Relaxed surfaces of CV2 (P42/mnm)

Miller indices refer to the conventional cell with roughly a = 4.8 Å, c = 2.9 Å. A slab's termination, or an adsorbate's site, needn't be the most stable one. Unless it was free, the lattice is the bulk crystal's, which may come from another functional.

A (101) slab (10 C and 20 V atoms), relaxed in r2SCAN with the first 10 atoms held:
30
Lattice="4.7144 0 0 0 5.5756 0 0 0 26.1251" pbc="T T F"
V 1.402 1.993 11.294
V 0.955 4.781 11.294
V 3.312 0.378 12.314
V 3.759 3.166 12.314
C 2.357 1.98 13.063
C 0 4.768 13.063
V 0.955 0.795 13.811
V 1.402 3.583 13.811
V 3.312 1.967 14.831
V 3.759 4.755 14.831
V 3.129 2.512 7.689
V 3.942 5.3 7.689
C 0.116 1.589 7.871
C 2.241 4.377 7.871
V 1.533 0.519 8.738
V 0.824 3.307 8.738
V 3.804 1.536 9.801
V 3.268 4.323 9.801
C 2.365 0.398 10.562
C 4.707 3.186 10.562
C 0.008 0.774 15.563
C 2.349 3.562 15.563
V 0.911 2.425 16.324
V 1.446 5.213 16.324
V 3.89 0.653 17.387
V 3.182 3.441 17.387
C 4.598 2.371 18.254
C 2.474 5.159 18.254
V 1.585 1.448 18.436
V 0.772 4.236 18.436

A (111) slab (20 C and 40 V atoms), relaxed in r2SCAN with the first 18 atoms held:
60
Lattice="5.5756 0 0 2.3969 10.6885 0 0 0 25.6619" pbc="T T F"
V 5.172 0.301 10.821
V 3.582 5.646 10.821
C 2.397 2.371 11.721
C 6.383 7.715 11.721
V 5.198 4.441 12.621
V 3.608 9.785 12.621
C 5.185 0.292 12.831
V 0.794 1.881 12.831
V 2.41 4.047 12.831
C 3.595 5.636 12.831
V 4.781 7.225 12.831
V 6.396 9.391 12.831
V 3.582 1.487 13.041
V 1.993 6.831 13.041
C 0.808 3.556 13.941
C 4.794 8.901 13.941
V 5.198 0.282 14.841
V 3.608 5.626 14.841
C 0.015 0.006 7.494
C 1.138 3.302 8.129
C 5.21 8.621 8.164
V 2.904 2.337 8.289
V 6.915 7.624 8.302
V 5.74 1.62 8.502
V 5.066 4.306 8.599
V 3.598 9.712 8.57
V 6.479 10.138 8.558
V 2.451 4.687 8.718
V 4.309 6.976 8.756
C 2.442 6.539 9.431
C 4.017 1.212 9.465
V 1.253 3.296 10.383
V 5.226 8.618 10.386
V 2.33 0.759 10.498
V 6.347 6.077 10.538
V 4.006 2.875 10.617
C 5.191 4.461 10.6
V 2.398 8.241 10.578
C 3.615 9.81 10.605
V 3.184 8.396 15.045
C 3.576 1.462 15.057
V 4.793 3.03 15.083
V 6.419 5.195 15.124
C 1.999 6.81 15.062
V 4.861 10.512 15.163
V 1.964 2.654 15.276
V 5.938 7.975 15.279
C 4.749 4.733 16.231
C 3.173 10.06 16.197
V 2.881 4.296 16.906
V 4.74 6.584 16.944
V 0.712 1.134 17.104
V 3.593 1.56 17.092
V 2.125 6.966 17.063
V 7.026 9.651 17.159
V 5.852 3.648 17.36
V 4.286 8.934 17.373
C 1.981 2.651 17.498
C 6.052 7.969 17.532
C 4.779 0.577 18.168
